Relaxed structures from a DFT study of interstitial H in amorphous In-Ga-Zn oxide (In:Ga:Zn = 3:2:1)

They can include metastable forms and reference structures, such as a clean host or a free molecule. Learned potentials proposed many of the starting structures, and made any amorphous part.

A periodic cell (Ga24HIn36O102Zn12, charge +1), relaxed in r2SCAN:
175
Lattice="13.0886 0 0 0 13.0886 0 0 0 13.0886" pbc="T T T"
O 5.144 2.919 0.075
O 8.327 9.917 0.066
O 2.948 0.731 0.171
O 3.066 10.829 0.196
O 3.752 5.347 0.38
Ga 7.617 8.242 0.367
O 10.564 0.466 0.494
In 12.582 7.327 0.549
O 3.223 8.134 0.576
O 0.102 1.182 0.883
O 10.795 8.407 0.898
O 11.653 5.404 1.087
In 7.178 11.508 1.132
O 8.049 4.713 1.171
O 0.502 9.177 1.216
O 5.477 10.327 1.171
Ga 8.468 2.838 1.32
O 10.271 3.155 1.334
Ga 1.825 1.503 1.408
Zn 4.664 6.857 1.36
O 5.71 0.105 1.505
O 11.35 11.187 1.529
In 3.761 12.278 1.534
In 4.246 3.802 1.724
Zn 11.591 1.853 1.824
In 0.707 4.707 1.786
O 2.177 3.254 1.904
O 7.837 7.576 2.11
Zn 2.135 8.378 2.202
Zn 10.244 12.56 2.289
O 5.502 5.412 2.411
O 0.813 6.692 2.439
Ga 7.27 5.821 2.479
In 9.838 8.14 2.75
O 8.49 11.826 2.671
O 2.637 0.555 2.751
In 10.607 4.534 2.837
In 12.68 10.216 2.796
O 7.859 2.184 2.902
Zn 4.992 9.649 2.945
Zn 6.118 1.304 3.047
O 12.502 3.579 3.039
O 4.048 7.977 3.113
O 3.781 11.169 3.349
O 11.373 0.677 3.36
O 4.715 2.673 3.509
O 10.312 6.344 3.658
O 1.247 9.104 3.82
O 0.566 11.781 3.801
O 11.162 9.317 3.873
O 6.337 10.459 4.148
Ga 12.909 0.281 4.232
O 7.462 5.313 4.234
Ga 7.775 11.989 4.371
In 3.08 1.542 4.532
In 0.7 7.084 4.489
O 6.128 13.019 4.468
O 9.881 3.623 4.644
O 0.938 1.734 4.69
Ga 8.604 2.26 4.71
Ga 0.106 3.393 4.724
In 5.749 4.159 4.794
O 4.012 5.384 4.76
Ga 3.995 7.268 4.809
O 8.794 8.27 4.759
In 2.182 10.783 4.769
O 1.123 4.924 4.857
Ga 4.858 11.698 4.938
O 8.851 0.377 4.952
In 8.966 6.201 5.336
O 6.901 2.536 5.432
In 7.015 9.041 5.489
O 3.296 12.771 5.546
O 5.562 7.523 5.708
In 10.244 9.588 5.691
Ga 2.686 4.761 5.839
O 2.413 7.376 5.77
O 4.052 10.2 5.794
O 8.447 10.87 5.768
O 12.373 0.122 6.036
O 3.138 2.955 6.125
O 12.751 7.552 6.181
Zn 6.37 0.969 6.347
O 12.349 3.234 6.349
In 10.284 0.146 6.447
Ga 10.576 3.681 6.647
O 10.423 5.518 6.614
O 1.06 10.481 6.579
O 9.457 2.217 6.71
O 11.086 11.128 6.742
O 5.794 4.678 6.916
O 5.92 12.318 7.047
O 7.857 6.873 7.078
Ga 6.078 6.483 7.169
Ga 12.838 11.637 7.198
Ga 11.501 6.844 7.349
In 1.27 8.535 7.272
In 0.144 1.563 7.392
O 10.315 8.311 7.45
O 6.716 9.47 7.531
Zn 4.936 10.224 7.492
Zn 2.891 12.478 7.453
O 2.487 5.078 7.661
In 7.736 11.379 7.801
O 1.033 12.802 8.036
O 9.075 12.967 8.147
O 6.523 1.796 8.273
In 3.128 2.956 8.326
O 3.641 0.965 8.391
O 11.501 1.098 8.443
Ga 6.18 3.667 8.438
Zn 0.641 4.748 8.508
In 8.246 8.227 8.636
In 8.655 1.994 8.67
O 1.042 2.887 8.714
O 12.27 5.901 8.7
O 2.78 8.389 8.727
O 3.874 11.22 8.738
O 10.469 3.682 8.79
O 5.405 6.954 8.789
O 12.873 8.565 8.808
In 11.094 9.61 9.037
O 9.078 10.198 9.037
O 7.851 3.974 9.119
In 3.38 6.365 9.051
O 12.12 11.418 9.082
In 5.344 0.036 9.177
O 4.643 3.945 9.414
H 2.607 0.619 9.579
Ga 9.364 4.873 9.662
O 9.414 6.707 9.702
O 6.815 11.791 9.661
In 10.527 12.684 9.739
Ga 3.228 9.863 9.845
In 11.514 2.384 10.15
O 1.517 5.702 10.183
In 0.599 12.243 10.241
In 13.025 7.123 10.284
O 2.145 0.516 10.458
O 9.587 1.405 10.48
O 7.445 8.665 10.561
O 1.706 10.517 10.577
In 5.811 7.44 10.92
O 12.247 0.567 11.044
O 4.005 6.346 11.022
In 7.933 10.729 11.036
O 4.933 0.95 11.053
O 10.778 9.017 11.088
O 4.43 9.247 11.118
O 2.809 3.205 11.375
Zn 1.133 4.097 11.449
Ga 9.952 7.41 11.356
O 9.824 11.685 11.448
O 6.511 5.387 11.51
Ga 3.237 1.436 11.618
O 12.338 3.612 11.563
In 4.655 4.336 11.647
O 9.554 4.537 11.583
O 11.55 6.491 11.726
O 0.838 8.017 11.965
Zn 9.109 0.547 12.258
O 12.771 11.426 12.263
In 2.458 6.647 12.358
O 7.383 12.464 12.399
Ga 11.233 4.759 12.478
Ga 8.028 5.201 12.456
O 8.656 6.977 12.571
In 1.266 10.061 12.571
In 6.125 1.112 12.735
Ga 12.209 0.022 12.854
O 7.959 2.059 12.881
O 0.884 5.423 12.949
In 10.715 10.282 12.854
Ga 4.391 9.479 12.976
O 5.839 7.913 13.086

A periodic cell (Ga24HIn36O102Zn12, charge +1), relaxed in HSE06:
175
Lattice="13.0886 0 0 0 13.0886 0 0 0 13.0886" pbc="T T T"
O 5.144 2.919 0.071
O 8.311 9.918 0.062
O 2.929 0.724 0.158
O 3.043 10.815 0.216
O 3.755 5.345 0.372
Ga 7.61 8.245 0.367
O 10.578 0.437 0.489
In 12.583 7.329 0.543
O 3.223 8.126 0.583
O 0.105 1.183 0.879
O 10.793 8.385 0.895
O 11.663 5.402 1.076
In 7.158 11.505 1.126
O 8.044 4.715 1.168
O 0.489 9.171 1.219
O 5.47 10.323 1.161
Ga 8.462 2.847 1.324
Ga 1.827 1.515 1.397
O 10.262 3.142 1.377
Zn 4.67 6.854 1.353
O 5.684 0.1 1.495
In 3.74 12.283 1.52
O 11.302 11.122 1.56
In 4.257 3.808 1.714
Zn 11.581 1.827 1.818
In 0.719 4.718 1.78
O 2.184 3.268 1.874
O 7.842 7.572 2.104
Zn 2.127 8.373 2.201
Zn 10.238 12.536 2.286
O 5.512 5.413 2.393
Ga 7.278 5.817 2.488
O 0.815 6.683 2.462
O 2.649 0.572 2.734
In 9.839 8.128 2.743
O 8.454 11.847 2.663
In 10.628 4.532 2.837
In 12.668 10.196 2.811
O 7.835 2.185 2.894
Zn 4.979 9.656 2.936
Zn 6.098 1.296 3.046
O 12.524 3.622 3.049
O 4.051 7.977 3.125
O 3.757 11.174 3.333
O 11.38 0.653 3.351
O 4.71 2.687 3.507
O 10.223 6.316 3.634
O 1.242 9.104 3.821
O 0.546 11.766 3.818
O 11.155 9.283 3.884
O 6.323 10.46 4.147
Ga 12.907 0.278 4.239
O 7.454 5.309 4.245
Ga 7.759 11.988 4.37
In 3.079 1.545 4.521
In 0.75 7.08 4.504
O 6.115 13.015 4.481
O 0.947 1.734 4.643
O 9.892 3.574 4.619
Ga 8.588 2.24 4.68
Ga 0.143 3.396 4.719
In 5.758 4.148 4.814
O 4.05 5.395 4.793
Ga 4.017 7.276 4.821
O 8.777 8.283 4.772
In 2.169 10.773 4.77
O 8.843 0.374 4.948
O 1.161 4.921 4.878
Ga 4.827 11.706 4.893
In 8.932 6.234 5.348
O 6.905 2.529 5.429
In 7.008 9.068 5.495
O 3.295 12.79 5.536
O 5.579 7.537 5.722
In 10.232 9.594 5.69
Ga 2.72 4.755 5.85
O 2.436 7.406 5.775
O 4.044 10.238 5.79
O 8.439 10.878 5.765
O 12.366 0.158 6.044
O 3.167 2.952 6.115
O 12.788 7.513 6.187
O 12.354 3.229 6.323
In 10.274 0.138 6.431
Zn 6.381 0.968 6.366
Ga 10.571 3.669 6.526
O 10.414 5.506 6.574
O 1.041 10.475 6.571
O 9.479 2.206 6.714
O 11.089 11.157 6.679
O 5.827 4.676 6.933
O 7.858 6.874 7.108
O 5.943 12.329 7.097
Ga 6.078 6.486 7.181
Ga 12.829 11.646 7.183
Ga 11.501 6.824 7.322
In 1.254 8.543 7.279
In 0.113 1.573 7.422
O 10.35 8.314 7.432
O 6.728 9.489 7.527
Zn 4.961 10.295 7.479
Zn 2.901 12.5 7.457
O 2.529 5.085 7.665
In 7.754 11.383 7.817
O 1.024 12.805 8.027
O 9.098 12.965 8.144
O 6.564 1.797 8.285
In 3.156 2.95 8.306
O 3.67 0.965 8.404
O 11.507 1.108 8.486
Ga 6.2 3.661 8.456
Zn 0.663 4.756 8.491
In 8.239 8.234 8.646
In 8.698 2.017 8.669
O 1.085 2.895 8.66
O 12.288 5.913 8.678
O 2.741 8.391 8.745
O 3.864 11.217 8.744
O 10.462 3.673 8.833
O 5.384 6.951 8.793
O 12.881 8.578 8.834
O 9.091 10.175 9.021
O 7.857 3.971 9.147
In 3.364 6.391 9.056
In 11.098 9.592 9.054
O 12.103 11.413 9.062
In 5.376 0.05 9.191
O 4.66 3.898 9.424
H 2.61 0.616 9.58
Ga 9.368 4.877 9.675
O 9.41 6.712 9.708
O 6.832 11.79 9.673
In 10.526 12.681 9.74
Ga 3.21 9.87 9.846
In 11.485 2.381 10.185
O 1.51 5.701 10.175
In 0.594 12.244 10.215
In 13.038 7.119 10.277
O 2.138 0.518 10.447
O 9.585 1.387 10.486
O 7.412 8.676 10.545
O 1.7 10.541 10.596
In 5.796 7.44 10.922
O 12.26 0.555 11.042
O 3.992 6.339 11.018
In 7.931 10.724 11.042
O 4.934 0.926 11.07
O 10.762 9.02 11.097
O 4.398 9.239 11.124
O 2.815 3.198 11.393
Ga 9.955 7.406 11.358
O 9.818 11.667 11.435
Zn 1.143 4.105 11.454
O 6.498 5.395 11.524
Ga 3.236 1.428 11.611
O 12.34 3.609 11.568
In 4.65 4.334 11.646
O 9.557 4.563 11.603
O 11.562 6.501 11.712
O 0.843 8.015 11.966
Zn 9.104 0.532 12.266
O 12.752 11.413 12.288
In 2.465 6.654 12.365
O 7.379 12.461 12.41
Ga 11.248 4.779 12.464
Ga 8.021 5.218 12.46
O 8.645 6.991 12.559
In 1.248 10.062 12.575
In 6.125 1.113 12.742
Ga 12.224 0.024 12.844
O 7.957 2.04 12.903
In 10.709 10.276 12.858
O 0.894 5.439 12.953
Ga 4.374 9.478 12.976
O 5.838 7.918 13.077

A periodic cell (Ga24HIn36O102Zn12, charge +1), relaxed in r2SCAN:
175
Lattice="13.0886 0 0 0 13.0886 0 0 0 13.0886" pbc="T T T"
O 5.132 2.912 0.052
O 8.33 9.916 0.062
O 2.931 0.716 0.151
O 3.07 10.828 0.217
O 3.76 5.358 0.374
Ga 7.618 8.244 0.371
O 10.538 0.458 0.503
In 12.594 7.333 0.549
O 3.23 8.139 0.585
O 0.083 1.171 0.882
O 10.8 8.404 0.898
O 11.65 5.405 1.097
In 7.174 11.51 1.122
O 8.044 4.71 1.164
O 0.51 9.182 1.217
O 5.489 10.315 1.181
Ga 8.457 2.834 1.316
O 10.263 3.152 1.331
Ga 1.81 1.503 1.385
Zn 4.668 6.862 1.369
O 5.702 0.107 1.492
O 11.353 11.192 1.525
In 3.755 12.286 1.547
In 4.239 3.8 1.708
Zn 11.579 1.847 1.826
In 0.7 4.72 1.805
O 2.164 3.258 1.87
O 7.842 7.568 2.11
Zn 2.144 8.393 2.209
Zn 10.234 12.554 2.296
O 5.5 5.406 2.404
O 0.807 6.708 2.443
Ga 7.268 5.813 2.48
O 2.616 0.567 2.741
In 9.844 8.126 2.749
O 8.479 11.826 2.665
In 10.601 4.523 2.842
In 12.685 10.221 2.797
O 7.845 2.204 2.907
Zn 6.112 1.308 3.033
O 12.498 3.572 3.046
Zn 4.989 9.673 2.964
O 4.053 7.993 3.119
O 11.363 0.675 3.367
O 3.792 11.191 3.363
O 4.705 2.675 3.493
O 10.312 6.333 3.663
O 1.258 9.118 3.828
O 0.559 11.785 3.808
O 11.177 9.296 3.869
Ga 12.902 0.283 4.235
O 7.454 5.307 4.235
O 6.344 10.469 4.165
Ga 7.758 11.991 4.366
In 3.074 1.534 4.527
In 0.687 7.109 4.488
O 6.117 13.037 4.451
O 0.927 1.733 4.708
Ga 8.587 2.263 4.718
Ga 0.112 3.4 4.73
O 9.872 3.625 4.652
In 5.732 4.155 4.791
O 1.106 4.947 4.839
O 4.014 5.407 4.751
Ga 3.999 7.29 4.816
O 8.8 8.257 4.765
In 2.191 10.808 4.779
O 8.842 0.379 4.93
Ga 4.873 11.711 4.991
In 8.964 6.184 5.34
O 6.888 2.538 5.449
In 7.023 9.039 5.486
O 3.268 12.76 5.547
O 5.571 7.521 5.71
In 10.258 9.568 5.689
Ga 2.669 4.813 5.823
O 2.41 7.356 5.783
O 4.051 10.178 5.79
O 8.474 10.872 5.754
O 12.358 0.121 6.042
O 3.118 2.998 6.063
O 12.744 7.571 6.184
In 10.268 0.111 6.412
Zn 6.313 0.972 6.363
O 12.37 3.261 6.371
O 10.429 5.513 6.618
O 1.061 10.487 6.585
O 9.48 2.202 6.702
Ga 10.582 3.678 6.654
O 11.097 11.111 6.738
O 5.773 4.667 6.922
O 5.925 12.253 6.961
O 7.86 6.845 7.088
Ga 6.076 6.472 7.169
Ga 12.84 11.636 7.203
In 1.27 8.544 7.275
In 0.122 1.568 7.385
Ga 11.513 6.831 7.353
O 10.32 8.298 7.457
O 6.726 9.461 7.528
Zn 4.942 10.235 7.484
Zn 2.882 12.548 7.498
O 2.491 5.065 7.664
In 7.744 11.373 7.778
O 1.024 12.817 8.05
O 9.092 12.954 8.131
O 3.835 1.017 8.157
In 3.2 2.946 8.238
O 6.561 1.779 8.274
Ga 6.194 3.651 8.437
O 11.51 1.121 8.479
Zn 0.674 4.702 8.554
In 8.252 8.222 8.628
In 8.668 1.986 8.653
O 1.121 2.819 8.737
O 12.31 5.884 8.688
O 2.768 8.407 8.748
O 3.889 11.243 8.739
O 10.472 3.686 8.797
O 5.394 6.958 8.782
O 12.878 8.57 8.818
In 3.372 6.376 9.047
In 11.094 9.609 9.035
O 9.079 10.197 9.031
O 7.859 3.974 9.109
O 12.121 11.418 9.082
In 5.324 0.025 9.178
O 4.66 3.917 9.421
O 6.819 11.803 9.629
Ga 9.361 4.878 9.661
O 9.424 6.709 9.704
In 10.52 12.681 9.739
Ga 3.244 9.885 9.847
H 1.565 1.516 9.938
In 11.461 2.387 10.196
O 1.52 5.698 10.195
In 0.589 12.265 10.24
In 13.03 7.119 10.283
O 1.906 0.785 10.492
O 9.551 1.397 10.481
O 7.444 8.668 10.55
O 1.765 10.613 10.607
In 5.811 7.448 10.915
O 4.005 6.357 11.015
In 7.922 10.729 11.017
O 12.185 0.554 11.06
O 4.868 0.892 11.053
O 10.78 9.02 11.087
O 4.434 9.259 11.124
O 2.806 3.246 11.418
Ga 9.958 7.413 11.358
O 9.808 11.682 11.448
Zn 1.13 4.127 11.498
O 6.518 5.395 11.499
Ga 3.213 1.467 11.613
O 12.339 3.618 11.577
In 4.66 4.351 11.639
O 9.556 4.535 11.585
O 11.557 6.493 11.729
O 0.853 8.04 11.947
Zn 9.09 0.53 12.258
O 12.765 11.421 12.256
In 2.469 6.666 12.361
O 7.353 12.451 12.376
Ga 11.227 4.766 12.491
Ga 8.028 5.208 12.454
O 8.66 6.981 12.57
In 1.27 10.076 12.575
In 6.099 1.101 12.717
Ga 12.185 0.003 12.867
O 7.94 2.036 12.889
In 10.7 10.277 12.857
O 0.881 5.466 12.972
Ga 4.398 9.483 12.985
O 5.843 7.911 13.082

A periodic cell (Ga24HIn36O102Zn12, charge +1), relaxed in HSE06:
175
Lattice="13.0886 0 0 0 13.0886 0 0 0 13.0886" pbc="T T T"
O 2.911 0.709 0.131
O 5.133 2.915 0.052
O 8.312 9.92 0.063
O 3.046 10.813 0.23
O 3.759 5.355 0.369
Ga 7.606 8.251 0.375
O 10.549 0.43 0.501
In 12.597 7.34 0.542
O 3.229 8.132 0.593
O 0.086 1.159 0.89
O 10.799 8.387 0.897
O 11.662 5.416 1.088
In 7.153 11.509 1.119
O 8.041 4.715 1.174
O 0.498 9.177 1.22
O 5.478 10.315 1.17
Ga 8.454 2.842 1.312
Ga 1.814 1.511 1.373
O 10.258 3.144 1.356
Zn 4.673 6.858 1.362
O 5.675 0.101 1.48
In 3.734 12.288 1.525
O 11.314 11.135 1.554
In 4.252 3.806 1.701
Zn 11.566 1.823 1.82
O 2.172 3.268 1.841
In 0.721 4.734 1.796
O 7.841 7.569 2.109
Zn 2.136 8.39 2.211
Zn 10.224 12.53 2.293
O 5.511 5.409 2.391
Ga 7.275 5.814 2.497
O 0.814 6.701 2.465
O 2.644 0.584 2.717
In 9.84 8.119 2.742
O 8.443 11.841 2.66
In 10.624 4.536 2.818
In 12.671 10.2 2.811
O 7.823 2.188 2.884
Zn 6.086 1.296 3.031
O 12.519 3.622 3.045
Zn 4.976 9.674 2.952
O 4.056 7.989 3.134
O 3.763 11.191 3.343
O 11.363 0.653 3.359
O 4.702 2.69 3.495
O 10.208 6.307 3.638
O 1.252 9.119 3.831
O 0.539 11.77 3.823
O 11.161 9.269 3.878
Ga 12.896 0.28 4.236
O 6.329 10.469 4.16
O 7.449 5.3 4.253
Ga 7.739 11.984 4.366
In 3.075 1.534 4.514
In 0.745 7.103 4.503
O 6.102 13.029 4.466
O 0.941 1.729 4.632
O 9.889 3.551 4.584
Ga 8.566 2.227 4.666
Ga 0.165 3.399 4.705
In 5.744 4.143 4.814
O 4.053 5.413 4.791
Ga 4.023 7.293 4.83
O 8.776 8.279 4.778
In 2.175 10.801 4.785
O 8.832 0.369 4.927
O 1.153 4.942 4.85
Ga 4.832 11.718 4.928
O 6.896 2.525 5.435
In 8.92 6.236 5.356
In 7.008 9.072 5.501
O 3.264 12.777 5.537
O 5.59 7.531 5.727
In 10.241 9.577 5.689
Ga 2.704 4.798 5.837
O 2.436 7.387 5.79
O 4.049 10.22 5.787
O 8.46 10.879 5.756
O 12.354 0.165 6.048
O 3.131 2.986 6.061
O 12.784 7.521 6.189
O 12.38 3.252 6.32
In 10.258 0.106 6.397
Zn 6.338 0.976 6.39
Ga 10.58 3.66 6.431
O 10.417 5.488 6.56
O 1.038 10.477 6.578
O 9.515 2.199 6.698
O 11.101 11.144 6.665
O 5.81 4.661 6.94
O 5.961 12.277 7.03
O 7.859 6.851 7.124
Ga 6.075 6.472 7.186
Ga 12.831 11.649 7.186
Ga 11.509 6.798 7.319
In 1.253 8.55 7.284
In 0.083 1.584 7.419
O 10.356 8.293 7.434
O 6.736 9.483 7.531
Zn 4.97 10.323 7.474
Zn 2.895 12.581 7.511
O 2.527 5.07 7.671
In 7.769 11.381 7.801
O 1.013 12.822 8.037
O 9.118 12.96 8.127
O 3.874 1.027 8.175
In 3.22 2.944 8.232
O 6.623 1.788 8.288
O 11.519 1.129 8.532
Ga 6.218 3.643 8.46
Zn 0.689 4.709 8.54
In 8.243 8.23 8.645
In 8.738 2.035 8.656
O 1.149 2.824 8.7
O 12.319 5.893 8.666
O 5.372 6.952 8.789
O 2.735 8.412 8.76
O 12.888 8.58 8.846
O 3.881 11.25 8.753
O 10.46 3.664 8.895
O 9.097 10.171 9.014
O 7.863 3.988 9.144
In 3.354 6.404 9.053
In 11.101 9.585 9.053
O 12.101 11.412 9.058
In 5.373 0.044 9.185
O 4.677 3.876 9.432
O 6.841 11.798 9.649
Ga 9.365 4.881 9.696
O 9.417 6.717 9.718
In 10.516 12.677 9.741
Ga 3.227 9.898 9.847
H 1.571 1.512 9.915
O 1.509 5.697 10.187
In 0.578 12.264 10.212
In 11.443 2.376 10.251
In 13.035 7.112 10.277
O 1.899 0.781 10.472
O 9.552 1.37 10.493
O 7.409 8.681 10.54
O 1.754 10.633 10.619
In 5.793 7.448 10.919
O 3.989 6.35 11.012
In 7.921 10.724 11.032
O 12.199 0.533 11.067
O 4.875 0.876 11.063
O 10.768 9.02 11.098
O 4.399 9.249 11.13
O 2.811 3.233 11.421
Ga 9.96 7.41 11.368
O 9.804 11.659 11.436
Zn 1.14 4.134 11.505
O 6.499 5.408 11.526
Ga 3.211 1.452 11.594
O 12.345 3.607 11.609
In 4.652 4.347 11.639
O 9.552 4.568 11.626
O 11.567 6.5 11.718
O 0.856 8.037 11.948
Zn 9.083 0.517 12.266
O 12.742 11.399 12.281
In 2.475 6.676 12.368
O 7.35 12.45 12.391
Ga 11.239 4.782 12.485
Ga 8.015 5.233 12.472
O 8.646 7.001 12.566
In 1.252 10.075 12.575
In 6.097 1.104 12.722
O 7.934 2.024 12.903
In 10.7 10.273 12.86
Ga 12.197 13.085 12.866
O 0.892 5.484 12.975
Ga 4.38 9.482 12.984
O 5.837 7.919 13.076

A periodic cell (Ga24HIn36O102Zn12, charge +1), relaxed in r2SCAN:
175
Lattice="13.0886 0 0 0 13.0886 0 0 0 13.0886" pbc="T T T"
O 2.783 0.647 0.043
O 5.159 2.928 0.128
O 8.309 9.939 0.061
O 3.025 10.799 0.194
O 3.76 5.364 0.383
Ga 7.574 8.283 0.401
O 10.608 0.358 0.488
In 12.605 7.327 0.531
O 3.228 8.129 0.619
O 10.758 8.296 0.806
O 0.081 1.193 0.932
O 11.637 5.387 1.068
In 7.137 11.521 1.106
O 0.473 9.175 1.215
O 5.467 10.299 1.166
Ga 8.387 2.839 1.325
O 10.197 3.095 1.346
O 8.025 4.735 1.252
O 5.631 0.093 1.444
Ga 1.826 1.521 1.361
Zn 4.656 6.856 1.399
In 3.708 12.25 1.506
Zn 11.538 1.825 1.821
O 2.156 3.277 1.846
In 4.231 3.827 1.757
In 0.684 4.727 1.766
O 10.894 10.803 1.856
O 7.805 7.613 2.14
Zn 2.119 8.393 2.199
Zn 10.178 12.515 2.294
O 0.783 6.699 2.441
O 5.488 5.419 2.47
Ga 7.257 5.857 2.563
O 2.708 0.606 2.679
In 9.863 8.176 2.715
O 8.349 11.994 2.663
In 10.551 4.542 2.758
In 12.628 10.147 2.826
O 7.663 2.22 2.879
Zn 4.973 9.618 2.946
Zn 5.952 1.265 3.01
O 12.453 3.612 2.995
O 4.065 7.928 3.156
O 11.297 0.635 3.335
O 3.763 11.131 3.319
O 4.632 2.693 3.58
O 10.111 6.299 3.59
O 0.529 11.753 3.744
O 1.261 9.101 3.811
O 11.32 9.014 4
O 6.322 10.461 4.14
Ga 12.848 0.243 4.163
O 7.436 5.298 4.305
Ga 7.702 12.034 4.392
O 6.053 13.046 4.449
In 3.018 1.524 4.546
O 0.882 1.697 4.501
O 9.776 3.473 4.506
In 0.733 7.091 4.489
Ga 8.417 2.184 4.633
Ga 0.184 3.402 4.61
O 1.179 4.93 4.804
O 8.767 8.32 4.757
In 2.18 10.777 4.751
In 5.754 4.133 4.86
O 4.006 5.312 4.907
Ga 4.012 7.21 4.856
Ga 4.861 11.67 4.932
O 8.825 0.396 4.959
In 8.914 6.285 5.365
O 6.82 2.469 5.533
In 6.977 9.065 5.5
O 3.247 12.724 5.453
O 5.604 7.459 5.726
In 10.253 9.584 5.679
O 8.481 10.902 5.735
O 2.432 7.429 5.777
O 4.047 10.187 5.81
Ga 2.643 4.657 5.937
O 12.339 0.143 5.988
O 12.344 3.264 6.193
Ga 10.542 3.647 6.221
O 12.823 7.465 6.22
O 2.684 2.817 6.258
In 10.271 0.152 6.417
Zn 6.011 0.993 6.511
O 10.44 5.463 6.511
O 1.038 10.477 6.543
O 9.579 2.241 6.839
O 11.106 11.109 6.756
O 5.96 12.149 6.911
O 5.822 4.61 7.008
Ga 12.864 11.677 7.139
In 0.179 1.671 7.241
Ga 6.098 6.424 7.208
O 7.879 6.818 7.15
Ga 11.492 6.816 7.288
In 1.29 8.552 7.262
O 10.33 8.281 7.433
Zn 3.025 12.58 7.396
O 6.75 9.459 7.543
Zn 4.985 10.314 7.492
O 2.49 5.15 7.699
O 4.188 1.042 7.803
In 7.787 11.388 7.772
O 1.138 12.918 7.811
O 9.194 12.928 8.184
O 6.649 1.699 8.387
O 11.658 1.137 8.474
Ga 6.174 3.541 8.502
Zn 0.751 4.832 8.516
In 3.01 2.582 8.648
In 8.715 1.908 8.726
O 12.239 5.861 8.67
In 8.262 8.233 8.656
O 0.879 2.936 8.789
O 5.404 6.949 8.804
O 2.75 8.468 8.776
O 12.872 8.552 8.79
O 3.889 11.3 8.766
H 11.34 4.748 8.927
In 3.369 6.441 9.047
In 11.145 9.67 9.002
O 9.117 10.185 9.015
O 12.295 11.466 9.047
O 7.899 3.88 9.142
O 10.684 3.984 9.149
In 5.319 0.007 9.26
O 4.627 3.728 9.486
O 6.842 11.797 9.618
O 9.354 6.71 9.786
In 10.695 12.697 9.756
Ga 9.211 4.885 9.868
Ga 3.202 9.945 9.871
In 0.911 12.544 9.946
O 2.418 0.87 9.993
In 11.771 2.381 10.149
O 1.484 5.765 10.209
In 12.988 7.165 10.296
O 9.786 1.439 10.496
O 7.413 8.713 10.553
O 1.735 10.766 10.612
In 5.813 7.449 10.922
O 12.497 0.517 11.049
O 4.01 6.329 11.008
In 7.965 10.755 11.01
O 4.923 0.951 11.08
O 10.809 9.034 11.073
O 4.373 9.247 11.127
Ga 9.952 7.457 11.415
O 9.856 11.703 11.411
Ga 3.181 1.429 11.549
O 2.782 3.24 11.452
Zn 1.137 4.179 11.51
O 6.522 5.377 11.505
O 12.38 3.579 11.691
In 4.653 4.324 11.668
O 9.478 4.538 11.727
O 11.535 6.465 11.694
O 0.865 8.095 11.922
Zn 9.155 0.541 12.246
In 2.486 6.707 12.346
O 7.394 12.474 12.37
Ga 11.202 4.747 12.476
Ga 7.973 5.268 12.564
O 8.607 7.027 12.589
In 1.19 10.134 12.552
O 12.586 11.333 12.632
In 6.13 1.124 12.73
Ga 12.283 0.039 12.844
O 7.975 2.035 12.87
In 10.678 10.283 12.913
O 0.882 5.544 12.965
Ga 4.364 9.471 12.982
O 5.816 7.903 13.08
